Relaxed structures from a DFT study of Si(CH3)(N(C(CH3)(NCH(CH3)2))(CH(CH3)2)) adsorbed on Cu(111)

They can include metastable forms and reference structures, such as a clean host or a free molecule. Learned potentials proposed many of the starting structures, and made any amorphous part.

A slab (C9Cu100H20N2Si), relaxed in rev-vdW-DF2 with the first 50 atoms held:
132
Lattice="12.7551 0 0 -6.3776 11.0463 0 0 0 25" pbc="T T F"
Cu 1.275 0.736 6
Cu 3.826 0.736 6
Cu 6.378 0.736 6
Cu 8.929 0.736 6
Cu 11.48 0.736 6
Cu 0 2.946 6
Cu 2.551 2.946 6
Cu 5.102 2.946 6
Cu 7.653 2.946 6
Cu 10.204 2.946 6
Cu -1.276 5.155 6
Cu 1.275 5.155 6
Cu 3.826 5.155 6
Cu 6.378 5.155 6
Cu 8.929 5.155 6
Cu -2.551 7.364 6
Cu 0 7.364 6
Cu 2.551 7.364 6
Cu 5.102 7.364 6
Cu 7.653 7.364 6
Cu -3.827 9.573 6
Cu -1.276 9.573 6
Cu 1.275 9.573 6
Cu 3.826 9.573 6
Cu 6.378 9.573 6
Cu 0 0 8.083
Cu 2.551 0 8.083
Cu 5.102 0 8.083
Cu 7.653 0 8.083
Cu 10.204 0 8.083
Cu -1.276 2.209 8.083
Cu 1.276 2.209 8.083
Cu 3.826 2.209 8.083
Cu 6.378 2.209 8.083
Cu 8.929 2.209 8.083
Cu -2.551 4.418 8.083
Cu 0 4.418 8.083
Cu 2.551 4.418 8.083
Cu 5.102 4.418 8.083
Cu 7.653 4.418 8.083
Cu -3.827 6.628 8.083
Cu -1.276 6.628 8.083
Cu 1.275 6.628 8.083
Cu 3.826 6.628 8.083
Cu 6.378 6.628 8.083
Cu -5.102 8.837 8.083
Cu -2.551 8.837 8.083
Cu 0 8.837 8.083
Cu 2.551 8.837 8.083
Cu 5.102 8.837 8.083
Cu -0.008 1.472 10.123
Cu 5.097 1.474 10.143
Cu -1.286 3.687 10.13
Cu 6.368 3.684 10.149
Cu -0.008 5.894 10.144
Cu 2.546 5.896 10.143
Cu 5.099 5.89 10.141
Cu 7.646 5.891 10.149
Cu -3.835 8.098 10.143
Cu 1.27 8.106 10.15
Cu 6.371 8.102 10.148
Cu -5.114 10.317 10.145
Cu -2.556 10.316 10.139
Cu 2.538 1.504 10.202
Cu 7.652 1.476 10.154
Cu 10.216 1.47 10.171
Cu 1.298 3.678 10.172
Cu 3.795 3.669 10.2
Cu 8.921 3.683 10.152
Cu -2.564 5.895 10.151
Cu -1.283 8.103 10.152
Cu 3.825 8.107 10.152
Cu -0.002 10.313 10.152
Cu 2.551 10.313 10.158
Cu 5.095 10.324 10.164
Cu -0.017 3.012 12.148
Cu 1.262 0.713 12.195
Cu 3.838 0.726 12.198
Cu 6.374 0.737 12.219
Cu 8.917 0.74 12.226
Cu 5.1 2.938 12.197
Cu 7.642 2.95 12.223
Cu 10.179 2.961 12.213
Cu -1.297 5.178 12.207
Cu 1.26 5.195 12.193
Cu 3.82 5.182 12.18
Cu 6.366 5.158 12.212
Cu 8.912 5.162 12.223
Cu -2.565 7.37 12.217
Cu -0.014 7.378 12.217
Cu 2.541 7.379 12.214
Cu 5.092 7.366 12.218
Cu 7.642 7.361 12.216
Cu -3.829 9.565 12.179
Cu -1.281 9.575 12.215
Cu 1.264 9.578 12.22
Cu 3.811 9.57 12.227
Cu 6.363 9.552 12.212
Cu 11.458 0.703 12.319
Cu 2.503 2.923 12.519
Si -0.159 1.735 14.044
H 3.53 4.653 14.208
H -5.602 10.113 14.448
N 2.586 2.887 14.615
N 1.282 0.997 14.903
H -3.093 10.257 14.882
H 5.239 3.012 15.121
H 10.869 3.212 15.073
C 3.329 4.061 15.131
C -5.193 10.621 15.347
C 2.222 1.886 15.382
C -0.985 2.705 15.446
H 1.533 5.237 15.435
H -3.978 8.856 15.511
H 5.318 4.704 15.646
C -3.85 9.944 15.62
C 4.719 3.783 15.713
H -0.287 3.467 15.829
C 2.451 4.977 15.984
H 5.534 10.726 16.145
H 2.992 5.912 16.193
H 11.494 2.036 16.276
C 6.534 10.388 16.458
H -3.46 10.133 16.629
H 6.467 9.31 16.668
H 3.774 1.289 16.764
C 2.75 1.69 16.786
H 4.703 3.469 16.765
H 2.164 4.531 16.948
H 2.782 2.648 17.313
H 2.117 1.009 17.359
H -5.96 10.903 17.395

A slab (C9Cu100H20N2Si), relaxed in rev-vdW-DF2 with the first 50 atoms held:
132
Lattice="12.7551 0 0 -6.3776 11.0463 0 0 0 25" pbc="T T F"
Cu 1.275 0.736 6
Cu 3.826 0.736 6
Cu 6.378 0.736 6
Cu 8.929 0.736 6
Cu 11.48 0.736 6
Cu 0 2.946 6
Cu 2.551 2.946 6
Cu 5.102 2.946 6
Cu 7.653 2.946 6
Cu 10.204 2.946 6
Cu -1.276 5.155 6
Cu 1.275 5.155 6
Cu 3.826 5.155 6
Cu 6.378 5.155 6
Cu 8.929 5.155 6
Cu -2.551 7.364 6
Cu 0 7.364 6
Cu 2.551 7.364 6
Cu 5.102 7.364 6
Cu 7.653 7.364 6
Cu -3.827 9.573 6
Cu -1.276 9.573 6
Cu 1.275 9.573 6
Cu 3.826 9.573 6
Cu 6.378 9.573 6
Cu 0 0 8.083
Cu 2.551 0 8.083
Cu 5.102 0 8.083
Cu 7.653 0 8.083
Cu 10.204 0 8.083
Cu -1.276 2.209 8.083
Cu 1.276 2.209 8.083
Cu 3.826 2.209 8.083
Cu 6.378 2.209 8.083
Cu 8.929 2.209 8.083
Cu -2.551 4.418 8.083
Cu 0 4.418 8.083
Cu 2.551 4.418 8.083
Cu 5.102 4.418 8.083
Cu 7.653 4.418 8.083
Cu -3.827 6.628 8.083
Cu -1.276 6.628 8.083
Cu 1.275 6.628 8.083
Cu 3.826 6.628 8.083
Cu 6.378 6.628 8.083
Cu -5.102 8.837 8.083
Cu -2.551 8.837 8.083
Cu 0 8.837 8.083
Cu 2.551 8.837 8.083
Cu 5.102 8.837 8.083
Cu -0.001 1.476 10.143
Cu 2.547 1.476 10.147
Cu 5.091 1.472 10.143
Cu 7.639 1.47 10.132
Cu 10.199 1.479 10.14
Cu 1.271 3.686 10.149
Cu 3.823 3.686 10.141
Cu 6.369 3.684 10.138
Cu 8.918 3.686 10.149
Cu 2.543 5.898 10.14
Cu 7.65 5.901 10.144
Cu 1.27 8.101 10.142
Cu -5.111 10.316 10.133
Cu -0.006 10.312 10.143
Cu -1.28 3.688 10.151
Cu -2.557 5.897 10.152
Cu -0.009 5.895 10.151
Cu 5.095 5.92 10.166
Cu -3.843 8.104 10.154
Cu -1.284 8.105 10.152
Cu 3.836 8.125 10.232
Cu 6.364 8.105 10.151
Cu -2.561 10.311 10.15
Cu 2.571 10.291 10.193
Cu 5.072 10.303 10.183
Cu 3.815 0.744 12.218
Cu 6.358 0.739 12.206
Cu 1.274 0.77 12.213
Cu 8.901 0.77 12.154
Cu 11.473 0.784 12.191
Cu 5.084 2.94 12.203
Cu 7.636 2.946 12.204
Cu -0.009 2.964 12.217
Cu 2.541 2.954 12.211
Cu 10.193 2.962 12.213
Cu 3.798 5.146 12.185
Cu 6.369 5.13 12.178
Cu 8.929 5.147 12.215
Cu -1.287 5.161 12.224
Cu 1.255 5.154 12.213
Cu 2.503 7.349 12.203
Cu 7.662 7.323 12.244
Cu -2.558 7.366 12.222
Cu -0.024 7.364 12.22
Cu -3.829 9.589 12.209
Cu -1.296 9.58 12.218
Cu 1.234 9.563 12.188
Cu 6.376 9.663 12.196
Cu 5.083 7.335 12.318
Cu 3.823 9.557 12.469
Si 6.726 8.392 14.044
H 9.09 0.252 14.096
H 6.232 5.082 14.386
N 3.788 9.616 14.544
H 3.78 5.326 14.646
N 5.178 7.747 14.844
C 3.03 10.796 15.04
H 11.168 1.009 15.127
H 1.159 9.705 15.122
H -4.017 9.312 15.187
H 7.376 6.055 15.342
C 6.388 5.572 15.365
C 4.345 8.766 15.353
C -5.015 9 15.525
C 3.914 5.771 15.648
C 10.272 0.803 15.734
C 5.246 6.52 15.708
C 1.707 10.447 15.725
H 7.463 0.308 15.776
H 9.7 1.741 15.804
H 3.05 6.427 15.827
H -5.514 9.876 15.976
H 6.417 4.774 16.123
H 7.851 8.225 16.301
H 3.895 4.956 16.387
H 10.597 0.531 16.748
H 5.43 6.843 16.748
H 1.816 10.053 16.744
C 4.209 8.839 16.86
H 3.619 7.997 17.249
H 3.722 9.757 17.179
H 5.203 8.792 17.329

A slab (C9Cu100H20N2Si), relaxed in rev-vdW-DF2 with the first 50 atoms held:
132
Lattice="12.7551 0 0 -6.3776 11.0463 0 0 0 25" pbc="T T F"
Cu 1.275 0.736 6
Cu 3.826 0.736 6
Cu 6.378 0.736 6
Cu 8.929 0.736 6
Cu 11.48 0.736 6
Cu 0 2.946 6
Cu 2.551 2.946 6
Cu 5.102 2.946 6
Cu 7.653 2.946 6
Cu 10.204 2.946 6
Cu -1.276 5.155 6
Cu 1.275 5.155 6
Cu 3.826 5.155 6
Cu 6.378 5.155 6
Cu 8.929 5.155 6
Cu -2.551 7.364 6
Cu 0 7.364 6
Cu 2.551 7.364 6
Cu 5.102 7.364 6
Cu 7.653 7.364 6
Cu -3.827 9.573 6
Cu -1.276 9.573 6
Cu 1.275 9.573 6
Cu 3.826 9.573 6
Cu 6.378 9.573 6
Cu 0 0 8.083
Cu 2.551 0 8.083
Cu 5.102 0 8.083
Cu 7.653 0 8.083
Cu 10.204 0 8.083
Cu -1.276 2.209 8.083
Cu 1.276 2.209 8.083
Cu 3.826 2.209 8.083
Cu 6.378 2.209 8.083
Cu 8.929 2.209 8.083
Cu -2.551 4.418 8.083
Cu 0 4.418 8.083
Cu 2.551 4.418 8.083
Cu 5.102 4.418 8.083
Cu 7.653 4.418 8.083
Cu -3.827 6.628 8.083
Cu -1.276 6.628 8.083
Cu 1.275 6.628 8.083
Cu 3.826 6.628 8.083
Cu 6.378 6.628 8.083
Cu -5.102 8.837 8.083
Cu -2.551 8.837 8.083
Cu 0 8.837 8.083
Cu 2.551 8.837 8.083
Cu 5.102 8.837 8.083
Cu 2.543 1.463 10.122
Cu 3.837 3.692 10.13
Cu 8.924 3.688 10.146
Cu -2.568 5.905 10.125
Cu 5.098 5.9 10.147
Cu -3.848 8.111 10.144
Cu -1.281 8.1 10.136
Cu 1.275 8.104 10.128
Cu -5.121 10.314 10.143
Cu -2.562 10.306 10.146
Cu 5.097 10.32 10.147
Cu -0.007 1.509 10.186
Cu 5.1 1.475 10.152
Cu 7.65 1.476 10.156
Cu 10.199 1.474 10.151
Cu -1.263 3.678 10.168
Cu 1.26 3.705 10.218
Cu 6.381 3.688 10.152
Cu 0.015 5.888 10.172
Cu 2.523 5.871 10.191
Cu 7.641 5.901 10.151
Cu 3.808 8.095 10.158
Cu 6.36 8.108 10.152
Cu -0.006 10.309 10.152
Cu 2.545 10.31 10.156
Cu 2.634 2.898 12.112
Cu -1.349 5.197 12.136
Cu 1.265 0.73 12.187
Cu 3.834 0.717 12.207
Cu 6.379 0.742 12.222
Cu 8.924 0.74 12.223
Cu 11.463 0.744 12.219
Cu 5.133 2.943 12.217
Cu 7.654 2.951 12.223
Cu 10.179 2.951 12.202
Cu 3.864 5.147 12.217
Cu 6.379 5.163 12.224
Cu 8.902 5.165 12.215
Cu 2.54 7.341 12.232
Cu -2.599 7.386 12.19
Cu -0.053 7.426 12.189
Cu 5.09 7.371 12.221
Cu 7.627 7.377 12.221
Cu -3.852 9.584 12.215
Cu -1.296 9.595 12.212
Cu 1.265 9.589 12.223
Cu 3.813 9.573 12.211
Cu 6.356 9.584 12.22
Cu -0.022 2.972 12.353
Cu 1.355 5.115 12.52
H 2.394 2.778 14.099
Si 0.917 6.794 14.115
N 0.668 3.935 14.163
H -2.235 7.823 14.606
H 0.57 1.235 14.872
C 1.69 3.111 14.897
C -0.312 4.478 14.961
N -0.338 5.796 15.12
H 2.789 8.113 15.055
H 10.393 3.916 15.168
H -1.23 2.563 15.255
H 2.974 4.809 15.331
C 1.896 7.646 15.494
C 1.189 1.83 15.563
C -1.379 3.601 15.561
C -1.76 7.823 15.599
H -0.914 8.525 15.566
H 2.064 1.218 15.835
C 2.502 3.969 15.863
H -2.253 5.792 15.974
C -1.35 6.418 16.025
H 1.299 8.441 15.967
H 3.302 3.364 16.317
H 2.209 6.931 16.27
H -2.492 8.211 16.323
H 0.619 2.025 16.484
H -1.421 3.665 16.66
H 1.874 4.367 16.677
C -0.82 6.406 17.464
H 0.037 7.085 17.57
H -0.5 5.401 17.774
H -1.61 6.742 18.151

A slab (C9Cu100H20N2Si), relaxed in rev-vdW-DF2 with the first 50 atoms held:
132
Lattice="12.7551 0 0 -6.3776 11.0463 0 0 0 25" pbc="T T F"
Cu 1.275 0.736 6
Cu 3.826 0.736 6
Cu 6.378 0.736 6
Cu 8.929 0.736 6
Cu 11.48 0.736 6
Cu 0 2.946 6
Cu 2.551 2.946 6
Cu 5.102 2.946 6
Cu 7.653 2.946 6
Cu 10.204 2.946 6
Cu -1.276 5.155 6
Cu 1.275 5.155 6
Cu 3.826 5.155 6
Cu 6.378 5.155 6
Cu 8.929 5.155 6
Cu -2.551 7.364 6
Cu 0 7.364 6
Cu 2.551 7.364 6
Cu 5.102 7.364 6
Cu 7.653 7.364 6
Cu -3.827 9.573 6
Cu -1.276 9.573 6
Cu 1.275 9.573 6
Cu 3.826 9.573 6
Cu 6.378 9.573 6
Cu 0 0 8.083
Cu 2.551 0 8.083
Cu 5.102 0 8.083
Cu 7.653 0 8.083
Cu 10.204 0 8.083
Cu -1.276 2.209 8.083
Cu 1.276 2.209 8.083
Cu 3.826 2.209 8.083
Cu 6.378 2.209 8.083
Cu 8.929 2.209 8.083
Cu -2.551 4.418 8.083
Cu 0 4.418 8.083
Cu 2.551 4.418 8.083
Cu 5.102 4.418 8.083
Cu 7.653 4.418 8.083
Cu -3.827 6.628 8.083
Cu -1.276 6.628 8.083
Cu 1.275 6.628 8.083
Cu 3.826 6.628 8.083
Cu 6.378 6.628 8.083
Cu -5.102 8.837 8.083
Cu -2.551 8.837 8.083
Cu 0 8.837 8.083
Cu 2.551 8.837 8.083
Cu 5.102 8.837 8.083
Cu -0.005 1.48 10.149
Cu 7.648 1.479 10.145
Cu 10.202 1.482 10.146
Cu 6.368 3.678 10.149
Cu 8.925 3.692 10.145
Cu -0.007 5.895 10.15
Cu 5.091 5.894 10.147
Cu 7.646 5.895 10.145
Cu 1.265 8.099 10.141
Cu 6.374 8.103 10.147
Cu -5.106 10.313 10.136
Cu -2.556 10.318 10.111
Cu -0.012 10.316 10.14
Cu 2.549 10.318 10.142
Cu 5.094 10.319 10.149
Cu 2.56 1.462 10.174
Cu 5.082 1.469 10.166
Cu -1.282 3.696 10.154
Cu 1.274 3.682 10.154
Cu 3.822 3.68 10.157
Cu -2.556 5.924 10.193
Cu 2.546 5.891 10.151
Cu -3.81 8.077 10.167
Cu -1.31 8.089 10.198
Cu 3.82 8.106 10.151
Cu -3.869 9.535 12.139
Cu 11.465 0.749 12.22
Cu 1.25 0.751 12.209
Cu 6.385 0.758 12.202
Cu 8.924 0.751 12.208
Cu -0.013 2.96 12.216
Cu 2.542 2.95 12.227
Cu 5.093 2.956 12.226
Cu 7.646 2.96 12.211
Cu 10.192 2.961 12.204
Cu -1.294 5.195 12.21
Cu 1.266 5.162 12.216
Cu 3.814 5.162 12.218
Cu 6.359 5.158 12.199
Cu 8.92 5.183 12.19
Cu -0.004 7.367 12.21
Cu 2.543 7.369 12.213
Cu 5.086 7.37 12.213
Cu 7.633 7.364 12.2
Cu -1.271 9.582 12.174
Cu 1.277 9.578 12.174
Cu 3.816 9.584 12.213
Cu 6.352 9.58 12.203
Cu 3.833 0.75 12.338
Cu -2.556 7.449 12.84
Si -2.774 10.2 14.047
H 6.237 0.035 14.426
H 8.353 5.695 14.383
H -1.996 4.736 14.452
H 1.224 8.95 14.791
N -2.319 7.458 14.975
N -1.371 9.569 15.035
H -5.037 10.744 14.971
H 1.917 10.504 15.289
C 8.485 6.016 15.434
C -4.09 10.388 15.401
C -0.234 10.473 15.352
C -1.927 5.061 15.507
C 1.12 9.778 15.511
H 7.865 6.912 15.584
C -1.581 8.346 15.612
H -0.867 5.261 15.723
C -2.802 6.29 15.744
H -4.267 9.42 15.897
H -2.265 4.219 16.132
H 8.103 5.208 16.076
H 2.634 0.066 16.156
H 4.934 1.012 16.232
C 5.832 0.422 16.472
H 1.308 9.385 16.52
H 6.673 1.125 16.579
H -2.758 6.528 16.819
C -1.062 8.099 17.011
H -0.562 7.125 17.096
H -0.375 8.88 17.334
H -0.705 10.975 17.442
H -1.91 8.105 17.714
